Relaxed crystal structures

Ba6Ru3O12Cl2 (P-3m1), relaxed in r2SCAN:
{"group": "P-3m1", "cell": {"a": 5.855, "c": 14.92}, "sites": [["Ba", "2d", "1/3", "2/3", 0.0781], ["Ba", "2d", "1/3", "2/3", 0.3612], ["Ba", "2d", "1/3", "2/3", 0.7874], ["Ru", "1a", 0, 0, 0], ["Ru", "2c", 0, 0, 0.1751], ["O", "6i", 0.1551, 0.8449, 0.9191], ["O", "6i", 0.1599, 0.8401, 0.238], ["Cl", "2d", "1/3", "2/3", 0.577]]}

Ba7Ru4O15Br2 (R-3m), relaxed in r2SCAN:
{"group": "R-3m", "cell": {"a": 5.816, "c": 52.951}, "sites": [["Ba", "3a", 0, 0, 0], ["Ba", "6c", 0, 0, 0.0814], ["Ba", "6c", 0, 0, 0.2089], ["Ba", "6c", 0, 0, 0.2876], ["Ru", "6c", 0, 0, 0.3535], ["Ru", "6c", 0, 0, 0.4047], ["O", "9e", 0.5, 0, 0], ["O", "18h", 0.1513, 0.8487, 0.6221], ["O", "18h", 0.1604, 0.8396, 0.4226], ["Br", "6c", 0, 0, 0.1439]]}

Ba3ZrTi2O9 (P63/mmc), relaxed in r2SCAN:
{"group": "P6_3/mmc", "cell": {"a": 5.827, "c": 14.268}, "sites": [["Ba", "2b", 0, 0, 0.25], ["Ba", "4f", "1/3", "2/3", 0.1027], ["Zr", "2a", 0, 0, 0], ["Ti", "4f", "1/3", "2/3", 0.6555], ["O", "6h", 0.5185, 0.037, 0.25], ["O", "12k", 0.1699, 0.3398, 0.5847]]}
